Relaxed structures from a DFT study of these cases:
- Ru (P63/mmc)
- pseudomorphic Ru on monolayer WS2

They can include metastable forms and reference structures, such as a clean host or a free molecule. Learned potentials proposed many of the starting structures, and made any amorphous part.

Whole layers (RuS2W, net moment 1.4 μB), relaxed in r2SCAN+rVV10:
4
Lattice="3.1701 0 0 1.5851 2.7454 0 0 0 25.1" pbc="T T F"
S 1.585 0.915 1.966
W 0 0 3.508
S 1.585 0.915 5.149
Ru 3.17 1.83 6.649

Whole layers (RuS2W), relaxed in r2SCAN+rVV10:
4
Lattice="3.1701 0 0 1.5851 2.7454 0 0 0 25.1" pbc="T T F"
S 1.584 0.915 2.063
W 3.169 0 3.618
S 1.584 0.915 5.178
Ru 1.587 0.914 7.292

Whole layers (RuS2W, net moment 1.4 μB), relaxed in r2SCAN+rVV10:
4
Lattice="3.1701 0 0 1.5851 2.7454 0 0 0 25.1" pbc="T T F"
S 1.387 0.801 2.082
W 4.557 2.631 3.64
S 1.387 0.801 5.222
Ru 4.557 2.631 6.588

Whole layers (RuS2W, net moment 1.1 μB), relaxed in PBEsol:
4
Lattice="3.1463 0 0 1.5732 2.7248 0 0 0 24.9115" pbc="T T F"
S 1.573 0.908 1.999
W 0 0 3.562
S 1.573 0.908 5.154
Ru 0 0 6.444

Whole layers (RuS2W, net moment 1.1 μB), relaxed in rev-vdW-DF2:
4
Lattice="3.1733 0 0 1.5866 2.7482 0 0 0 25.1254" pbc="T T F"
S 1.587 0.916 2.016
W 0 0 3.587
S 1.587 0.916 5.185
Ru 0 0 6.512

Whole layers (Ru2S2W, net moment 2.7 μB), relaxed in r2SCAN+rVV10:
5
Lattice="3.1701 0 0 1.5851 2.7454 0 0 0 25.1" pbc="T T F"
S 1.585 0.915 2.012
W 0 0 3.573
S 1.585 0.915 5.167
Ru 0 0 6.496
Ru 1.585 0.915 8.426

Whole layers (Ru2S2W, net moment 3.5 μB), relaxed in r2SCAN+rVV10:
5
Lattice="3.1701 0 0 1.5851 2.7454 0 0 0 25.1" pbc="T T F"
S 1.425 0.823 1.924
W 4.595 2.653 3.479
S 1.426 0.823 5.085
Ru 4.598 2.655 6.851
Ru 3.013 1.74 8.537

Whole layers (Ru2S2W, net moment 3 μB), relaxed in r2SCAN+rVV10:
5
Lattice="3.1701 0 0 1.5851 2.7454 0 0 0 25.1" pbc="T T F"
S 1.585 0.915 1.965
W 0 0 3.528
S 1.585 0.915 5.109
Ru 1.585 0.915 7.555
Ru 0 0 9.166

Whole layers (Ru2S2W, net moment 3.2 μB), relaxed in r2SCAN+rVV10:
5
Lattice="3.1701 0 0 1.5851 2.7454 0 0 0 25.1" pbc="T T F"
S 1.585 1.262 1.686
W 3.17 0.346 3.247
S 1.585 1.276 4.84
Ru 3.17 1.292 7.221
Ru 1.585 0.399 8.807

Whole layers (Ru2S2W, net moment 3 μB), relaxed in r2SCAN+rVV10:
5
Lattice="3.1701 0 0 1.5851 2.7454 0 0 0 25.1" pbc="T T F"
S 1.11 1.374 1.705
W 2.695 0.458 3.266
S 1.11 1.374 4.846
Ru 1.109 1.371 7.287
Ru 2.695 2.286 8.897

Whole layers (Ru2S2W), relaxed in PBEsol:
5
Lattice="3.1463 0 0 1.5732 2.7248 0 0 0 24.9115" pbc="T T F"
S 1.574 0.908 1.953
W 1.574 2.724 3.516
S 1.573 0.908 5.101
Ru 1.573 0.908 7.43
Ru 3.147 1.816 9.15

Whole layers (Ru2S2W), relaxed in rev-vdW-DF2:
5
Lattice="3.1733 0 0 1.5866 2.7482 0 0 0 25.1254" pbc="T T F"
S 1.587 0.916 1.97
W 1.587 2.748 3.541
S 1.587 0.916 5.135
Ru 1.587 0.916 7.5
Ru 3.174 1.832 9.229

Whole layers (Ru3S2W, net moment 3.6 μB), relaxed in r2SCAN+rVV10:
6
Lattice="3.1701 0 0 1.5851 2.7454 0 0 0 25.1" pbc="T T F"
S 1.584 0.915 2.002
W 3.169 0 3.561
S 1.584 0.915 5.134
Ru 1.585 0.915 7.421
Ru 3.17 1.83 9.261
Ru 1.585 2.745 10.987

Whole layers (Ru3S2W, net moment 3.5 μB), relaxed in r2SCAN+rVV10:
6
Lattice="3.1701 0 0 1.5851 2.7454 0 0 0 25.1" pbc="T T F"
S 1.452 0.839 2.056
W 4.622 2.669 3.613
S 1.452 0.839 5.188
Ru 1.453 0.839 7.462
Ru 3.038 1.754 9.283
Ru 1.452 0.838 10.963

Whole layers (Ru3S2W, net moment 3.6 μB), relaxed in r2SCAN+rVV10:
6
Lattice="3.1701 0 0 1.5851 2.7454 0 0 0 25.1" pbc="T T F"
S 1.585 0.915 1.993
W 0 0 3.553
S 1.585 0.915 5.128
Ru 1.586 0.914 7.43
Ru 1.586 2.745 9.267
Ru 3.171 1.829 10.999

Whole layers (Ru3S2W, net moment 0.7 μB), relaxed in r2SCAN+rVV10:
6
Lattice="3.1701 0 0 1.5851 2.7454 0 0 0 25.1" pbc="T T F"
S 0.793 1.287 1.707
W 2.378 0.371 3.27
S 0.793 1.286 4.848
Ru 0.791 1.286 7.225
Ru 2.378 0.372 8.909
Ru 2.378 2.202 10.529

Whole layers (Ru3S2W, net moment 3.5 μB), relaxed in r2SCAN+rVV10:
6
Lattice="3.1701 0 0 1.5851 2.7454 0 0 0 25.1" pbc="T T F"
S 0.927 1.363 1.736
W 2.512 0.448 3.294
S 0.927 1.363 4.874
Ru 0.922 1.363 7.161
Ru 2.507 0.448 8.972
Ru 0.922 1.363 10.651

Whole layers (Ru3S2W, net moment 3.8 μB), relaxed in r2SCAN+rVV10:
6
Lattice="3.1701 0 0 1.5851 2.7454 0 0 0 25.1" pbc="T T F"
S 1.429 0.824 2.015
W 4.599 2.654 3.58
S 1.429 0.824 5.144
Ru 4.599 2.655 6.521
Ru 3.008 1.738 8.696
Ru 1.423 0.823 10.336

Whole layers (Ru3S2W, net moment 4.2 μB), relaxed in r2SCAN+rVV10:
6
Lattice="3.1701 0 0 1.5851 2.7454 0 0 0 25.1" pbc="T T F"
S 1.559 0.9 2.04
W 4.729 2.73 3.603
S 1.559 0.9 5.172
Ru 4.729 2.73 6.603
Ru 3.144 1.816 8.713
Ru 4.729 2.731 10.36

Whole layers (Ru3S2W, net moment 3.4 μB), relaxed in r2SCAN+rVV10:
6
Lattice="3.1701 0 0 1.5851 2.7454 0 0 0 25.1" pbc="T T F"
S 1.585 0.915 2.005
W 0 0 3.563
S 1.585 0.915 5.149
Ru 0 0 6.472
Ru 1.585 0.915 8.57
Ru 3.17 1.83 10.222

Whole layers (Ru3S2W, net moment 3.2 μB), relaxed in r2SCAN+rVV10:
6
Lattice="3.1701 0 0 1.5851 2.7454 0 0 0 25.1" pbc="T T F"
S 1.453 0.839 2.064
W 4.623 2.669 3.62
S 1.453 0.839 5.223
Ru 4.623 2.669 6.48
Ru 1.452 0.839 8.579
Ru 4.622 2.669 10.216

Whole layers (Ru3S2W), relaxed in PBEsol:
6
Lattice="3.1463 0 0 1.5732 2.7248 0 0 0 24.9115" pbc="T T F"
S 1.572 0.908 1.953
W 3.145 0 3.516
S 1.572 0.908 5.098
Ru 1.573 0.908 7.384
Ru 3.146 1.816 9.208
Ru 1.573 0.908 10.968

Whole layers (Ru3S2W), relaxed in rev-vdW-DF2:
6
Lattice="3.1733 0 0 1.5866 2.7482 0 0 0 25.1254" pbc="T T F"
S 1.585 0.916 1.973
W 3.172 0 3.544
S 1.585 0.916 5.135
Ru 1.587 0.916 7.454
Ru 3.174 1.832 9.281
Ru 1.587 0.916 11.051
